Relaxed structures: amorphous Ga70Sn30 oxide

A learned potential made each cell by melting and quenching, and DFT then relaxed it at 0 K.

A cell of the glass, with its volume free (Ga26O61Sn11), relaxed in r2SCAN+rVV10:
98
Lattice="10.5709 0 0 0 10.5709 0 0 0 10.5709" pbc="T T T"
O 5.502 3.362 0.008
O 0.62 9.925 0.27
Ga 6.695 4.823 0.448
O 9.237 1.386 0.558
Ga 10.188 5.777 0.732
Sn 7.869 8.007 0.769
O 3.95 9.531 0.78
O 2.834 3.745 1.155
O 10.069 3.907 1.183
O 2.751 7.313 1.248
O 5.304 5.724 1.404
Sn 4.762 7.702 1.36
Sn 6.067 2.042 1.521
O 7.487 3.482 1.488
Ga 10.043 10.538 1.57
O 1.78 1.131 1.668
O 8.063 6.098 1.686
O 8.965 9.067 2.081
O 6.391 8.588 2.279
O 0.181 6.563 2.423
Sn 3.187 0.009 2.512
Sn 9.068 2.695 2.528
O 5.101 0.496 2.619
O 7.502 1.169 2.714
Sn 2.107 2.985 2.757
O 5.083 3.156 2.945
Sn 2.107 6.558 3.025
O 10.054 1.018 3.094
Ga 4.738 5.023 3.071
Ga 9.763 7.881 3.309
O 4.153 7.017 3.376
O 2.883 4.778 3.527
Ga 7.885 5.516 3.498
O 0.444 3.346 3.718
Sn 6.641 10.148 3.713
O 2.877 9.131 3.78
O 0.189 9.275 3.847
O 3.031 1.589 3.945
O 8.575 3.903 4.025
O 6.182 5.411 4.22
O 8.543 7.028 4.379
Ga 4.67 2.278 4.567
Ga 9.768 0.132 4.76
O 1.341 7.086 4.826
O 8.171 9.674 5.002
O 6.055 1.14 5.095
Ga 4.127 7.941 5.079
Ga 1.499 9.071 5.162
O 5.545 9.145 5.241
Ga 10.24 3.28 5.399
O 9.115 1.74 5.598
O 4.478 3.552 5.814
O 0.696 0.022 5.891
O 4.335 6.425 6.123
Ga 8.245 7.768 6.143
Ga 7.381 1.79 6.211
Sn 5.797 4.966 6.181
O 9.833 4.871 6.263
Ga 0.411 6.375 6.335
O 2.899 8.723 6.333
O 7.176 3.523 6.734
O 9.958 7.824 6.773
O 0.802 2.698 6.866
O 7.506 6.053 6.862
Ga 5.939 9.742 7.021
O 1.719 5.589 7.313
Ga 0.705 0.936 7.509
O 7.006 8.325 7.517
O 6.99 0.61 7.601
Ga 3.519 5.809 7.808
Sn 8.5 4.523 7.895
Ga 1.287 3.944 8.238
O 5.333 5.408 8.175
Ga 2.813 8.971 8.155
O 4.625 9.753 8.34
O 9.844 0.105 8.399
O 2.095 0.124 8.474
Ga 6.481 6.825 8.587
O 3.09 4.087 8.703
O 1.183 8.192 8.875
O 8.436 2.686 9
O 10.175 4.521 8.959
O 3.517 7.304 8.992
Sn 8.111 0.732 9.342
Ga 10.187 8.999 9.427
O 0.968 2.305 9.504
O 7.573 5.491 9.508
O 8.357 9.425 9.962
Ga 4.777 10.57 9.975
Ga 9.942 2.972 10.148
Ga 2.004 7.03 10.076
Ga 1.779 0.796 10.247
Ga 3.695 3.289 10.212
O 3.615 1.389 10.311
O 6.126 7.694 10.306
O 9.564 7.324 10.418
O 6.393 0.703 10.525
O 1.248 5.511 10.527

A cell of the glass, with its volume free (Ga26O61Sn11), relaxed in r2SCAN+rVV10:
98
Lattice="10.4952 0 0 0 10.4952 0 0 0 10.4952" pbc="T T T"
O 4.737 4.059 0.027
O 4.393 1.243 0.302
O 6.456 9.567 0.535
O 3.66 8.844 0.634
Ga 2.601 1.701 0.721
Ga 5.846 2.411 0.883
O 5.888 6.71 0.873
O 3.156 6.025 1.073
O 10.028 2.488 1.21
O 9.583 5.557 1.211
O 9.507 10.037 1.248
Sn 0.575 4.236 1.529
O 8.115 7.87 1.535
O 2.385 3.327 1.641
Ga 9.999 8.12 1.703
O 1.355 8.39 1.701
O 1.637 0.615 1.849
O 7.291 1.442 1.814
O 7.116 4.015 1.764
Ga 3.968 4.349 1.786
Sn 7.566 5.924 1.769
Sn 4.397 7.404 2.011
Sn 7.146 9.803 2.403
O 4.845 2.787 2.529
Sn 10.181 0.908 2.687
Ga 2.119 9.607 2.908
O 4.679 5.539 3.019
Ga 7.506 2.84 3.122
O 5.957 8.218 3.243
O 5.552 0.197 3.329
O 0.476 4.808 3.427
O 10.179 7.74 3.529
O 3.348 8.334 3.459
O 8.659 10.115 3.701
O 9.159 2.366 3.773
O 7.912 5.875 3.78
Ga 4.571 1.698 4.053
O 0.704 10.173 4.117
O 1.186 2.194 4.234
Ga 9.788 6.11 4.224
O 3.225 0.364 4.265
Ga 4.733 9.305 4.292
Ga 5.059 4.641 4.537
O 6.597 3.49 4.645
Ga 10.485 3.409 4.686
O 3.838 3.378 5.058
Sn 9.842 9.024 5.201
Ga 1.811 0.918 5.377
O 9.605 4.733 5.53
O 5.525 1.225 5.686
O 5.441 5.981 5.71
Sn 7.374 6.344 5.78
O 9.1 7.223 5.757
O 4.398 9.139 6.096
Ga 6.628 2.546 6.31
O 0.878 8.407 6.307
O 8.695 10.163 6.546
O 2.984 6.53 6.62
O 6.643 7.974 6.696
O 0.727 0.452 6.842
O 3.04 1.509 6.866
O 8.31 2.54 6.907
Ga 3.687 3.279 6.917
Ga 4.564 0.279 7.008
O 0.263 2.965 7.165
Sn 4.666 7.389 7.184
Ga 9.566 1.242 7.286
Ga 9.335 4.283 7.333
Ga 1.354 7.021 7.346
O 7.596 5.079 7.374
O 5.454 3.32 7.55
Ga 7.327 9.447 7.616
O 10.466 5.846 7.996
O 2.67 4.166 8.145
O 6.054 0.219 8.193
Ga 1.849 0.487 8.35
O 3.466 10.091 8.462
O 4.916 5.82 8.555
Ga 1.01 3.497 8.798
Sn 6.385 4.543 9.001
O 5.467 8.238 8.967
O 2.342 7.199 9.06
O 8.231 8.778 9.086
O 9.299 0.945 9.153
O 9.535 3.877 9.302
O 1.015 9.763 9.483
O 1.746 1.933 9.566
Sn 3.228 5.459 9.619
Ga 9.733 5.973 9.752
O 7.015 2.803 9.888
O 7.725 5.978 9.904
Ga 9.686 9.678 9.854
Sn 4.864 9.956 9.887
Ga 8.814 2.396 10.22
O 1.252 4.81 10.197
Ga 6.959 7.84 10.167
O 10.301 7.695 10.322
Ga 1.85 8.371 10.417

A cell of the glass, with its volume free (Ga26O61Sn11), relaxed in r2SCAN+rVV10:
98
Lattice="10.5722 0 0 0 10.5722 0 0 0 10.5722" pbc="T T T"
O 9.069 9.014 0.064
O 6.65 0.657 0.465
O 0.797 4.121 0.544
O 4.514 6.168 0.509
Ga 2.149 2.772 0.576
Ga 10.564 7.786 0.649
O 5.873 8.845 0.569
O 1.747 6.905 0.672
Ga 5.246 4.384 0.837
Ga 6.184 7.023 0.771
O 4.054 0.737 1.033
O 1.447 1.156 1.148
O 6.878 5.306 1.111
O 9.61 6.262 1.171
O 3.389 3.926 1.306
Sn 7.64 9.596 1.345
Ga 2.917 5.757 1.368
Ga 10.166 1.252 1.471
O 6.017 2.837 1.607
Sn 2.538 10.056 1.699
O 0.742 9.042 1.948
Ga 10.396 4.619 2.014
O 7.463 7.752 2.128
Ga 5.507 1.159 2.152
O 9.002 0.153 2.435
O 10.029 2.747 2.502
O 3.884 9.13 2.906
O 8.76 4.834 2.973
O 6.527 10.241 3.026
O 3.453 6.005 3.138
Ga 8.569 6.665 3.084
O 1.043 4.838 3.436
O 1.733 0.187 3.588
O 10.327 7.169 3.73
O 4.744 1.073 3.897
Ga 3.551 7.636 3.915
Sn 0.44 9.077 4.001
O 7.207 2.289 4.09
Sn 8.953 3.278 4.157
Ga 2.751 4.625 4.198
Sn 7.974 0.336 4.339
O 3.476 2.999 4.293
Ga 2.89 1.229 4.625
Ga 5.157 9.815 4.589
Ga 5.413 2.876 4.679
O 5.457 4.724 4.735
O 9.019 9.228 4.68
O 7.847 6.728 4.774
O 2.047 8.078 4.903
O 9.523 1.486 4.975
Ga 0.356 5.85 5.013
O 5.043 7.898 4.963
O 9.828 4.352 5.537
O 2.13 5.457 5.747
Sn 6.179 6.277 5.763
O 3.685 10.392 5.793
O 6.606 10.415 5.766
O 0.562 9.802 5.941
O 1.795 1.866 6.102
Ga 8.733 7.951 6.094
Ga 0.161 1.032 6.279
O 5.689 2.312 6.454
O 10.068 6.68 6.507
Sn 2.341 9.198 6.683
O 7.056 7.647 6.908
O 7.384 4.78 7.039
Ga 9.245 5.077 7.283
O 4.922 5.759 7.325
Ga 6.22 0.733 7.44
Ga 3.07 5.478 7.352
O 3.634 3.604 7.478
O 9.684 0.915 7.737
Sn 5.695 3.872 7.743
O 3.055 7.773 7.798
O 8.968 8.919 7.836
Sn 2.777 1.828 7.909
O 10.248 3.538 7.99
O 1.751 0.001 8.151
O 4.492 0.964 8.539
O 7.262 1.949 8.533
Ga 7.386 8.269 8.589
O 6.237 9.747 8.584
Ga 9.138 2.336 8.885
O 2.069 5.688 8.883
Sn 10.173 9.994 9.024
O 9.654 5.699 9.094
Ga 0.644 4.552 9.285
O 1.851 2.746 9.353
Ga 2.343 7.577 9.537
O 0.667 8.414 9.556
O 5.549 3.611 9.705
O 7.209 6.884 9.741
Sn 4.876 10.179 10.036
O 9.725 1.055 10.24
O 8.445 3.485 10.312
Ga 6.888 2.451 10.441
Ga 8.336 5.452 10.419
O 3.164 9.14 10.444
